Relaxed structures from a DFT study of MoF adsorbed on Si-terminated tetragonal MoSi2(112)

They can include metastable forms and reference structures, such as a clean host or a free molecule. Learned potentials proposed many of the starting structures, and made any amorphous part.

A slab (FMo25Si60), relaxed in rev-vdW-DF2 with the first 48 atoms held:
86
Lattice="12.8556 0 0 -3.222 9.6417 0 0 0 25" pbc="T T F"
Si 3.178 3.18 6
Si 9.606 3.18 6
Si -0.039 6.394 6
Si 6.389 6.394 6
Si 3.172 9.608 6
Si 9.6 9.608 6
Si 5.609 2.397 6.673
Si 12.036 2.397 6.673
Si 2.392 5.611 6.673
Si 8.82 5.611 6.673
Si -0.825 8.825 6.673
Si 5.603 8.825 6.673
Mo 1.581 1.583 7.321
Mo 8.009 1.583 7.321
Mo 4.793 4.797 7.321
Mo 11.22 4.797 7.321
Mo 1.576 8.011 7.321
Mo 8.004 8.011 7.321
Si 3.982 0.769 7.968
Si 10.41 0.769 7.968
Si 0.765 3.983 7.968
Si 7.193 3.983 7.968
Si 3.977 7.197 7.968
Si 10.404 7.197 7.968
Si 3.196 3.199 8.641
Si 9.624 3.199 8.641
Si -0.02 6.413 8.641
Si 6.407 6.413 8.641
Si 3.191 9.627 8.641
Si 9.619 9.627 8.641
Mo 5.597 2.385 9.289
Mo 12.024 2.385 9.289
Mo 2.38 5.599 9.289
Mo 8.808 5.599 9.289
Mo -0.836 8.813 9.289
Mo 5.591 8.813 9.289
Si 1.57 1.571 9.937
Si 7.997 1.571 9.937
Si 4.781 4.785 9.937
Si 11.209 4.785 9.937
Si 1.564 7.999 9.937
Si 7.992 7.999 9.937
Si 4 0.787 10.609
Si 10.428 0.787 10.609
Si 0.784 4.001 10.609
Si 7.212 4.001 10.609
Si 3.995 7.215 10.609
Si 10.423 7.215 10.609
Mo 6.399 6.403 11.236
Mo 3.186 3.189 11.26
Mo 9.613 3.204 11.271
Mo -0.02 6.397 11.261
Mo 3.19 9.621 11.278
Mo 9.611 9.617 11.3
Si 5.609 2.399 11.849
Si 2.39 5.617 11.848
Si 12.016 2.402 11.855
Si 8.826 5.598 11.866
Si -0.832 8.812 11.855
Si 5.598 8.825 11.865
Si 7.995 7.999 12.534
Si 1.595 1.583 12.687
Si 8.027 1.577 12.744
Si 4.791 4.779 12.717
Si 11.221 4.801 12.75
Si 1.577 8.002 12.761
Mo 4.011 0.812 13.17
Mo 10.44 0.782 13.18
Mo 0.812 4.021 13.17
Mo 7.224 4.027 13.175
Mo 4.025 7.226 13.178
Mo 10.427 7.222 13.18
Si 6.402 6.397 13.845
Si 3.198 3.155 13.859
Si 9.651 3.189 13.868
Si -0.016 6.391 13.861
Si 3.2 9.616 13.868
Si 9.571 9.534 14.047
Si -0.63 2.328 14.307
Si 5.711 2.418 14.33
Si 2.591 5.54 14.326
Si -0.721 8.823 14.322
Si 8.797 5.707 14.384
Si 5.725 8.789 14.384
Mo 7.983 7.973 15.153
F 7.913 7.895 17.038

A slab (FMo25Si60), relaxed in rev-vdW-DF2 with the first 48 atoms held:
86
Lattice="12.8556 0 0 -3.222 9.6417 0 0 0 25" pbc="T T F"
Si 3.178 3.18 6
Si 9.606 3.18 6
Si -0.039 6.394 6
Si 6.389 6.394 6
Si 3.172 9.608 6
Si 9.6 9.608 6
Si 5.609 2.397 6.673
Si 12.036 2.397 6.673
Si 2.392 5.611 6.673
Si 8.82 5.611 6.673
Si -0.825 8.825 6.673
Si 5.603 8.825 6.673
Mo 1.581 1.583 7.321
Mo 8.009 1.583 7.321
Mo 4.793 4.797 7.321
Mo 11.22 4.797 7.321
Mo 1.576 8.011 7.321
Mo 8.004 8.011 7.321
Si 3.982 0.769 7.968
Si 10.41 0.769 7.968
Si 0.765 3.983 7.968
Si 7.193 3.983 7.968
Si 3.977 7.197 7.968
Si 10.404 7.197 7.968
Si 3.196 3.199 8.641
Si 9.624 3.199 8.641
Si -0.02 6.413 8.641
Si 6.407 6.413 8.641
Si 3.191 9.627 8.641
Si 9.619 9.627 8.641
Mo 5.597 2.385 9.289
Mo 12.024 2.385 9.289
Mo 2.38 5.599 9.289
Mo 8.808 5.599 9.289
Mo -0.836 8.813 9.289
Mo 5.591 8.813 9.289
Si 1.57 1.571 9.937
Si 7.997 1.571 9.937
Si 4.781 4.785 9.937
Si 11.209 4.785 9.937
Si 1.564 7.999 9.937
Si 7.992 7.999 9.937
Si 4 0.787 10.609
Si 10.428 0.787 10.609
Si 0.784 4.001 10.609
Si 7.212 4.001 10.609
Si 3.995 7.215 10.609
Si 10.423 7.215 10.609
Mo 9.618 3.195 11.248
Mo 3.198 3.185 11.251
Mo -0.03 6.406 11.294
Mo 6.403 6.409 11.272
Mo 3.182 9.618 11.259
Mo 9.605 9.63 11.254
Si 5.609 2.405 11.848
Si -0.838 8.826 11.849
Si 5.603 8.829 11.85
Si 12.048 2.385 11.882
Si 2.391 5.597 11.852
Si 8.807 5.614 11.882
Si 11.232 4.787 12.544
Si 8.009 1.575 12.732
Si 1.577 8.024 12.707
Si 8.004 8.001 12.729
Si 1.563 1.592 12.759
Si 4.78 4.786 12.768
Mo 4.022 0.81 13.161
Mo 10.45 0.807 13.176
Mo 0.804 3.998 13.182
Mo 7.226 4.016 13.172
Mo 4.002 7.239 13.172
Mo 10.419 7.231 13.171
Si 9.624 3.22 13.843
Si 9.597 9.624 13.839
Si 3.189 3.176 13.855
Si 6.402 6.397 13.86
Si 3.189 9.595 13.855
Si -0.063 6.41 13.984
Si 5.757 2.364 14.331
Si 2.455 5.624 14.307
Si 5.724 8.842 14.329
Si -0.817 8.925 14.308
Si 8.881 5.635 14.433
Si 12.001 2.524 14.532
Mo 11.153 4.9 14.984
F -0.722 2.17 16.145

A slab (FMo25Si60), relaxed in rev-vdW-DF2 with the first 48 atoms held:
86
Lattice="12.8556 0 0 -3.222 9.6417 0 0 0 25" pbc="T T F"
Si 3.178 3.18 6
Si 9.606 3.18 6
Si -0.039 6.394 6
Si 6.389 6.394 6
Si 3.172 9.608 6
Si 9.6 9.608 6
Si 5.609 2.397 6.673
Si 12.036 2.397 6.673
Si 2.392 5.611 6.673
Si 8.82 5.611 6.673
Si -0.825 8.825 6.673
Si 5.603 8.825 6.673
Mo 1.581 1.583 7.321
Mo 8.009 1.583 7.321
Mo 4.793 4.797 7.321
Mo 11.22 4.797 7.321
Mo 1.576 8.011 7.321
Mo 8.004 8.011 7.321
Si 3.982 0.769 7.968
Si 10.41 0.769 7.968
Si 0.765 3.983 7.968
Si 7.193 3.983 7.968
Si 3.977 7.197 7.968
Si 10.404 7.197 7.968
Si 3.196 3.199 8.641
Si 9.624 3.199 8.641
Si -0.02 6.413 8.641
Si 6.407 6.413 8.641
Si 3.191 9.627 8.641
Si 9.619 9.627 8.641
Mo 5.597 2.385 9.289
Mo 12.024 2.385 9.289
Mo 2.38 5.599 9.289
Mo 8.808 5.599 9.289
Mo -0.836 8.813 9.289
Mo 5.591 8.813 9.289
Si 1.57 1.571 9.937
Si 7.997 1.571 9.937
Si 4.781 4.785 9.937
Si 11.209 4.785 9.937
Si 1.564 7.999 9.937
Si 7.992 7.999 9.937
Si 4 0.787 10.609
Si 10.428 0.787 10.609
Si 0.784 4.001 10.609
Si 7.212 4.001 10.609
Si 3.995 7.215 10.609
Si 10.423 7.215 10.609
Mo -0.031 6.397 11.221
Mo 3.193 3.202 11.291
Mo 9.613 3.189 11.261
Mo 6.398 6.393 11.262
Mo 3.182 9.604 11.301
Mo 9.614 9.624 11.276
Si 5.585 2.399 11.848
Si 12.043 2.414 11.851
Si 2.39 5.609 11.871
Si 8.809 5.623 11.854
Si -0.82 8.819 11.883
Si 5.6 8.817 11.857
Si 8.06 1.58 12.649
Si 1.56 7.984 12.567
Si 1.588 1.569 12.695
Si 4.82 4.787 12.695
Si 11.197 4.762 12.693
Si 7.993 8.008 12.751
Mo 4.005 0.786 13.171
Mo 10.448 0.82 13.174
Mo 7.231 4.014 13.171
Mo 0.823 4.064 13.204
Mo 4.035 7.241 13.172
Mo 10.427 7.243 13.17
Si -0.199 6.33 13.833
Si 3.183 3.072 13.896
Si 9.645 3.155 13.872
Si 6.427 6.385 13.858
Si 9.635 9.573 13.88
Si 5.959 2.148 14.249
Si 3.131 9.403 14.194
Si -0.527 2.276 14.323
Si 9.005 5.524 14.341
Si 5.732 8.811 14.317
Si -0.591 8.708 14.418
Si 2.971 5.349 14.531
Mo 1.689 7.362 14.961
F 2.7 9.002 15.969
